Relaxed structures: P3121 Se(10-10) on I-42d CuBS2(103)

4 cells of Se(10-10) on 2 of CuBS2(103), with [0001] along [010]; the film is strained by +1.1% and −1.1% in the plane and +0.6% along its normal. The learned potential PET-MAD placed the film on the substrate, for up to three pairs of terminations. DFT then relaxed up to 6 Å on each side of the interface, with the rest of the substrate held and the rest of the film rigid, and the same atoms of each slab alone.

The interface (B28Cu28S56Se72), relaxed in r2SCAN+rVV10:
184
Lattice="4.9743 0 0 0 17.4331 0 0 0 53.76" pbc="T T F"
S 1.217 3.011 6.609
S 3.704 11.728 6.609
S 0.95 0.048 7.412
S 3.437 8.765 7.412
B 0.415 1.846 7.62
B 2.902 10.563 7.62
Cu 2.372 3.895 8.335
S 3.719 5.816 8.321
Cu 4.859 12.611 8.335
S 1.231 14.533 8.321
B 2.723 7.382 8.439
B 0.236 16.099 8.439
S 4.021 2.274 8.853
S 1.534 10.991 8.853
Cu 2.428 0.672 9.096
Cu 4.916 9.389 9.096
S 1.145 7.501 9.331
S 3.632 16.218 9.331
B 4.961 5.953 9.804
B 2.474 14.669 9.804
S 1.003 4.37 10.103
S 3.49 13.086 10.103
B 4.944 2.75 10.466
B 2.457 11.467 10.466
S 1.23 1.325 10.899
S 3.717 10.041 10.899
Cu 2.493 8.133 11.03
Cu 0.006 16.85 11.03
S 3.993 6.484 11.411
S 1.506 15.2 11.411
Cu 2.47 4.859 11.731
Cu 4.957 13.575 11.731
S 3.721 2.995 11.931
S 1.234 11.712 11.931
B 2.487 1.565 12.367
B 0 10.282 12.367
S 0.981 8.635 12.688
S 3.468 17.352 12.688
B 0 6.988 13.01
B 2.487 15.705 13.01
S 1.244 5.566 13.467
S 3.731 14.283 13.467
Cu 0 3.695 13.653
Cu 2.487 12.411 13.653
S 1.507 2.048 13.974
S 3.994 10.764 13.974
Cu 0 0.401 14.296
Cu 2.487 9.117 14.296
S 3.731 7.245 14.481
S 1.244 15.962 14.481
B 2.487 5.824 14.939
B 0 14.54 14.939
S 3.468 4.177 15.26
S 0.981 12.893 15.26
B 2.487 2.53 15.581
B 0 11.246 15.581
S 3.731 1.108 16.039
S 1.244 9.825 16.039
Cu 0 7.953 16.224
Cu 2.487 16.669 16.224
S 1.507 6.306 16.546
S 3.994 15.022 16.546
Cu 0 4.659 16.867
Cu 2.487 13.375 16.867
S 1.244 2.787 17.053
S 3.731 11.504 17.053
B 0 1.365 17.51
B 2.487 10.082 17.51
S 3.468 8.435 17.831
S 0.981 17.151 17.831
B 2.487 6.788 18.153
B 0 15.505 18.153
S 3.731 5.366 18.61
S 1.244 14.083 18.61
Cu 2.487 3.494 18.796
Cu 0 12.211 18.796
S 4.007 1.866 19.133
S 1.511 10.577 19.127
Cu 2.512 0.207 19.413
Cu 0.021 8.92 19.417
S 1.252 7.046 19.633
S 3.734 15.762 19.627
B 0.002 5.61 20.057
B 2.48 14.326 20.06
S 1.015 3.991 20.433
S 3.489 12.704 20.433
B 0.019 2.35 20.759
B 2.488 11.064 20.752
S 1.275 0.911 21.15
S 3.738 9.612 21.147
Cu 2.49 7.74 21.411
Cu 0.013 16.485 21.379
S 4.056 6.122 21.693
S 1.534 14.849 21.678
Cu 2.447 4.462 22.168
S 1.247 11.318 22.243
Cu 4.918 13.196 22.172
S 3.768 2.605 22.264
B 4.926 9.891 22.641
B 2.466 1.169 22.652
B 0.463 6.506 22.9
B 2.897 15.234 22.899
S 3.559 16.963 23.039
S 1.056 8.25 23.063
S 1.258 5.292 23.943
S 3.652 13.989 23.918
Cu 0.246 3.253 23.951
Cu 2.613 11.959 23.979
S 1.694 1.549 24.306
S 4.136 10.284 24.284
Cu 0.061 0.099 24.734
Cu 2.477 8.843 24.697
Se 1.478 11.255 26.031
Se 4.171 2.631 26.106
Se 4.447 6.628 26.3
Se 4.405 16.101 26.481
Se 4.855 12.856 26.84
Se 2.766 8.188 26.942
Se 2.526 4.103 27.158
Se 2.7 0.118 27.412
Se 3.138 11.674 27.779
Se 0.848 2.68 27.902
Se 1.028 6.87 28.034
Se 1.156 15.997 28.209
Se 4.369 9.334 30.246
Se 4.34 0.53 30.256
Se 4.341 4.896 30.255
Se 4.351 13.695 30.271
Se 2.664 2.011 31.071
Se 2.681 6.379 31.093
Se 2.68 10.741 31.138
Se 2.679 15.129 31.15
Se 1.023 0.54 31.971
Se 1.023 4.898 31.971
Se 1.023 9.256 31.971
Se 1.023 13.615 31.971
Se 4.345 2.724 34.005
Se 4.345 7.082 34.005
Se 4.345 11.44 34.005
Se 4.345 15.798 34.005
Se 2.668 4.189 34.857
Se 2.668 8.547 34.857
Se 2.668 12.905 34.857
Se 2.668 17.263 34.857
Se 1.023 2.719 35.726
Se 1.023 7.077 35.726
Se 1.023 11.436 35.726
Se 1.023 15.794 35.726
Se 4.345 0.544 37.76
Se 4.345 4.903 37.76
Se 4.345 9.261 37.76
Se 4.345 13.619 37.76
Se 2.668 2.009 38.612
Se 2.668 6.368 38.612
Se 2.668 10.726 38.612
Se 2.668 15.084 38.612
Se 1.023 0.54 39.481
Se 1.023 4.898 39.481
Se 1.023 9.256 39.481
Se 1.023 13.615 39.481
Se 4.345 2.724 41.515
Se 4.345 7.082 41.515
Se 4.345 11.44 41.515
Se 4.345 15.798 41.515
Se 2.668 4.189 42.367
Se 2.668 8.547 42.367
Se 2.668 12.905 42.367
Se 2.668 17.263 42.367
Se 1.006 2.74 43.228
Se 1.006 7.099 43.228
Se 1.006 11.457 43.228
Se 1.006 15.815 43.228
Se 4.255 0.56 45.396
Se 4.255 4.918 45.396
Se 4.255 9.276 45.396
Se 4.255 13.635 45.396
Se 2.614 2.011 46.312
Se 2.614 6.369 46.312
Se 2.614 10.727 46.312
Se 2.614 15.086 46.312
Se 0.929 0.586 47.103
Se 0.929 4.944 47.103
Se 0.929 9.302 47.103
Se 0.929 13.66 47.103

The strained slab of P3121 Se(10-10) alone (Se72), relaxed in r2SCAN+rVV10:
72
Lattice="4.9743 0 0 0 17.4331 0 0 0 34.56" pbc="T T F"
Se 4.456 7.116 6.95
Se 4.456 2.756 6.951
Se 4.455 11.477 6.95
Se 4.454 15.834 6.951
Se 2.777 4.193 7.78
Se 2.777 8.552 7.78
Se 2.776 12.912 7.782
Se 2.775 17.269 7.783
Se 1.109 2.733 8.664
Se 1.109 7.092 8.664
Se 1.109 11.45 8.664
Se 1.107 15.808 8.665
Se 4.379 0.557 10.793
Se 4.379 4.915 10.793
Se 4.379 9.273 10.794
Se 4.379 13.631 10.793
Se 2.716 2.03 11.649
Se 2.717 6.387 11.649
Se 2.716 10.746 11.648
Se 2.716 15.104 11.649
Se 1.055 0.548 12.513
Se 1.055 4.907 12.513
Se 1.055 9.265 12.513
Se 1.055 13.623 12.513
Se 4.376 2.732 14.547
Se 4.376 7.09 14.547
Se 4.376 11.448 14.547
Se 4.376 15.807 14.547
Se 2.7 4.197 15.399
Se 2.7 8.555 15.399
Se 2.7 12.914 15.399
Se 2.7 17.272 15.399
Se 1.055 2.727 16.268
Se 1.055 7.086 16.268
Se 1.055 11.444 16.268
Se 1.055 15.802 16.268
Se 4.376 0.553 18.302
Se 4.376 4.911 18.302
Se 4.376 9.269 18.302
Se 4.376 13.628 18.302
Se 2.7 2.018 19.154
Se 2.7 6.376 19.154
Se 2.7 10.734 19.154
Se 2.7 15.093 19.154
Se 1.055 0.548 20.023
Se 1.055 4.907 20.023
Se 1.055 9.265 20.023
Se 1.055 13.623 20.023
Se 4.376 2.732 22.057
Se 4.376 7.09 22.057
Se 4.376 11.448 22.057
Se 4.376 15.807 22.057
Se 2.7 4.197 22.909
Se 2.7 8.555 22.909
Se 2.7 12.914 22.909
Se 2.7 17.272 22.909
Se 1.038 2.749 23.771
Se 1.038 7.107 23.771
Se 1.038 11.465 23.771
Se 1.038 15.824 23.771
Se 4.287 0.568 25.938
Se 4.287 4.926 25.938
Se 4.287 9.285 25.938
Se 4.287 13.643 25.938
Se 2.646 2.019 26.855
Se 2.646 6.378 26.855
Se 2.646 10.736 26.855
Se 2.646 15.094 26.855
Se 0.961 0.594 27.645
Se 0.961 4.952 27.645
Se 0.961 9.31 27.645
Se 0.961 13.669 27.645

The interface (B28Cu28S56Se72), relaxed in r2SCAN+rVV10:
184
Lattice="4.9743 0 0 0 17.4331 0 0 0 53.76" pbc="T T F"
S 4.238 2.292 6.578
S 1.751 11.009 6.578
Cu 2.61 3.634 6.821
Cu 0.122 12.35 6.821
S 1.152 7.346 6.96
S 3.639 16.063 6.96
Cu 2.885 0.681 7.335
Cu 0.398 9.398 7.335
S 0.986 4.412 7.956
B 0.377 6.157 8.017
S 3.473 13.129 7.956
B 2.864 14.873 8.017
B 4.932 2.713 8.284
B 2.445 11.429 8.284
S 1.232 1.282 8.745
S 3.719 9.999 8.745
Cu 2.366 8.104 8.776
Cu 4.853 16.821 8.776
S 4.014 6.516 9.284
S 1.527 15.232 9.284
Cu 2.5 4.856 9.577
Cu 0.013 13.572 9.577
S 3.738 2.974 9.803
S 1.251 11.691 9.803
B 2.47 1.548 10.228
B 4.957 10.265 10.228
S 0.994 8.628 10.55
S 3.481 17.345 10.55
B 4.972 7.001 10.91
B 2.485 15.717 10.91
S 1.248 5.566 11.341
S 3.735 14.282 11.341
Cu 0.002 3.692 11.536
Cu 2.489 12.409 11.536
S 1.507 2.048 11.849
S 3.994 10.764 11.849
Cu 0 0.401 12.171
Cu 2.487 9.117 12.171
S 3.731 7.245 12.356
S 1.244 15.962 12.356
B 2.487 5.824 12.814
B 0 14.54 12.814
S 3.468 4.177 13.135
S 0.981 12.893 13.135
B 2.487 2.53 13.457
B 0 11.246 13.457
S 3.731 1.108 13.914
S 1.244 9.825 13.914
Cu 0 7.953 14.1
Cu 2.487 16.669 14.1
S 1.507 6.306 14.421
S 3.994 15.022 14.421
Cu 0 4.659 14.742
Cu 2.487 13.375 14.742
S 1.244 2.787 14.928
S 3.731 11.504 14.928
B 0 1.365 15.385
B 2.487 10.082 15.385
S 3.468 8.435 15.707
S 0.981 17.151 15.707
B 2.487 6.788 16.028
B 0 15.505 16.028
S 3.731 5.366 16.485
S 1.244 14.083 16.485
Cu 2.487 3.494 16.671
Cu 0 12.211 16.671
S 3.994 1.847 16.992
S 1.507 10.564 16.992
Cu 2.487 0.2 17.314
Cu 0 8.917 17.314
S 1.244 7.045 17.499
S 3.731 15.762 17.499
B 0 5.623 17.957
B 2.487 14.34 17.957
S 0.981 3.976 18.278
S 3.468 12.693 18.278
B 0 2.325 18.606
B 2.481 11.041 18.608
S 1.235 0.888 19.03
S 3.71 9.602 19.028
Cu 4.968 16.458 19.241
Cu 2.461 7.746 19.25
S 3.984 6.114 19.562
S 1.505 14.824 19.561
Cu 2.47 4.46 19.94
Cu 4.964 13.176 19.939
S 3.726 2.566 20.079
S 1.22 11.279 20.081
B 2.464 1.132 20.498
B 4.92 9.85 20.503
S 0.988 8.242 20.871
S 3.494 16.942 20.859
B 4.953 6.651 21.168
B 2.488 15.351 21.158
S 1.148 5.109 21.635
S 3.647 13.805 21.634
Cu 4.9 3.229 21.917
Cu 2.377 11.963 21.924
S 1.551 1.621 22.108
S 3.971 10.346 22.105
B 0.253 13.896 22.545
B 2.719 5.229 22.553
Cu 2.419 8.671 22.638
Cu 0.015 17.314 22.568
S 3.727 6.785 22.665
S 1.274 15.449 22.663
B 2.971 2.06 23.287
B 0.372 10.734 23.344
S 3.426 3.864 23.577
S 0.915 12.525 23.606
S 3.872 0.898 24.227
S 1.1 9.473 24.307
Se 2.655 6.449 26.307
Se 2.979 10.938 26.345
Se 2.885 15.103 26.489
Se 2.502 1.977 26.748
Se 4.35 7.843 27.174
Se 4.205 3.519 27.33
Se 4.55 16.569 27.316
Se 4.656 12.237 27.407
Se 1.022 6.356 28.026
Se 1.329 10.648 28.033
Se 1.242 15.137 28.197
Se 0.859 2.174 28.436
Se 2.773 4.183 30.265
Se 2.787 8.441 30.282
Se 2.799 12.853 30.285
Se 2.789 17.346 30.29
Se 4.459 5.633 31.127
Se 4.457 9.944 31.051
Se 4.455 14.343 31.113
Se 4.434 1.32 31.278
Se 1.133 4.148 31.994
Se 1.133 8.507 31.994
Se 1.133 12.865 31.994
Se 1.133 17.223 31.994
Se 2.786 1.974 34.027
Se 2.786 6.332 34.027
Se 2.786 10.69 34.027
Se 2.786 15.049 34.027
Se 4.463 3.439 34.88
Se 4.463 7.797 34.88
Se 4.463 12.155 34.88
Se 4.463 16.514 34.88
Se 1.133 1.969 35.749
Se 1.133 6.327 35.749
Se 1.133 10.686 35.749
Se 1.133 15.044 35.749
Se 2.786 4.153 37.782
Se 2.786 8.511 37.782
Se 2.786 12.87 37.782
Se 2.786 17.228 37.782
Se 4.463 1.26 38.635
Se 4.463 5.618 38.635
Se 4.463 9.976 38.635
Se 4.463 14.335 38.635
Se 1.133 4.148 39.504
Se 1.133 8.507 39.504
Se 1.133 12.865 39.504
Se 1.133 17.223 39.504
Se 2.786 1.974 41.537
Se 2.786 6.332 41.537
Se 2.786 10.69 41.537
Se 2.786 15.049 41.537
Se 4.463 3.439 42.39
Se 4.463 7.797 42.39
Se 4.463 12.155 42.39
Se 4.463 16.514 42.39
Se 1.15 1.991 43.251
Se 1.15 6.349 43.251
Se 1.15 10.707 43.251
Se 1.15 15.066 43.251
Se 2.875 4.168 45.419
Se 2.875 8.527 45.419
Se 2.875 12.885 45.419
Se 2.875 17.243 45.419
Se 4.517 1.261 46.335
Se 4.517 5.619 46.335
Se 4.517 9.978 46.335
Se 4.517 14.336 46.335
Se 1.227 4.194 47.126
Se 1.227 8.552 47.126
Se 1.227 12.911 47.126
Se 1.227 17.269 47.126
